Relaxed structures: P-3m1 Ge2Sb2Te5(0001) on R-3c Al2O3(0001)

4 cells of Ge2Sb2Te5(0001) on 3 of Al2O3(0001), with [1-210] along [10-10]; the film is strained by −3.1% and −3.1% in the plane and +3.1% along its normal. The learned potential PET-MAD placed the film on the substrate, for up to three pairs of terminations. DFT then relaxed up to 6 Å on each side of the interface, with the rest of the substrate held and the rest of the film rigid, and the same atoms of each slab alone.

The strained slab of P-3m1 Ge2Sb2Te5(0001) alone (16 Ge, 16 Sb and 40 Te atoms), relaxed in r2SCAN+rVV10:
72
Lattice="0 8.2256 0 -7.1236 -4.1128 0 0 0 46.08" pbc="T T F"
Te -7.117 -2.879 6.789
Te -3.555 -0.823 6.787
Te -7.117 1.233 6.787
Te -3.555 3.29 6.789
Sb -5.908 -0.79 8.548
Sb -2.348 1.265 8.549
Sb -5.91 3.321 8.548
Sb -2.347 5.379 8.547
Te -4.742 1.237 10.621
Te -1.179 3.294 10.621
Te -4.742 5.349 10.621
Te -1.181 7.406 10.621
Ge -7.105 -2.859 12.336
Ge -3.543 -0.803 12.336
Ge -7.105 1.253 12.336
Ge -3.543 3.31 12.336
Te -5.92 -0.801 14.105
Te -2.358 1.255 14.105
Te -5.92 3.312 14.105
Te -2.358 5.368 14.105
Ge -4.73 1.252 15.873
Ge -1.168 3.309 15.873
Ge -4.73 5.365 15.873
Ge -1.168 7.421 15.873
Te -7.107 -2.858 17.582
Te -3.545 -0.802 17.582
Te -7.107 1.255 17.582
Te -3.545 3.311 17.582
Sb -5.917 -0.802 19.673
Sb -2.355 1.254 19.673
Sb -5.917 3.311 19.673
Sb -2.355 5.367 19.673
Te -4.732 1.255 21.432
Te -1.17 3.312 21.432
Te -4.732 5.368 21.432
Te -1.17 7.425 21.432
Te -7.106 -2.857 24.646
Te -3.544 -0.8 24.646
Te -7.106 1.256 24.646
Te -3.544 3.312 24.646
Sb -5.919 -0.8 26.407
Sb -2.357 1.256 26.407
Sb -5.919 3.312 26.407
Sb -2.357 5.369 26.407
Te -4.732 1.255 28.501
Te -1.17 3.311 28.501
Te -4.732 5.368 28.501
Te -1.17 7.424 28.501
Ge -7.105 -2.859 30.21
Ge -3.543 -0.803 30.21
Ge -7.105 1.253 30.21
Ge -3.543 3.31 30.21
Te -5.92 -0.801 31.979
Te -2.358 1.255 31.979
Te -5.92 3.312 31.979
Te -2.358 5.368 31.979
Ge -4.73 1.252 33.748
Ge -1.168 3.309 33.748
Ge -4.73 5.365 33.748
Ge -1.168 7.421 33.748
Te -7.108 -2.856 35.453
Te -3.547 -0.799 35.453
Te -7.108 1.257 35.453
Te -3.547 3.313 35.453
Sb -5.916 -0.796 37.535
Sb -2.354 1.261 37.535
Sb -5.916 3.317 37.535
Sb -2.354 5.373 37.535
Te -4.732 1.26 39.299
Te -1.17 3.316 39.299
Te -4.732 5.373 39.299
Te -1.17 7.429 39.299
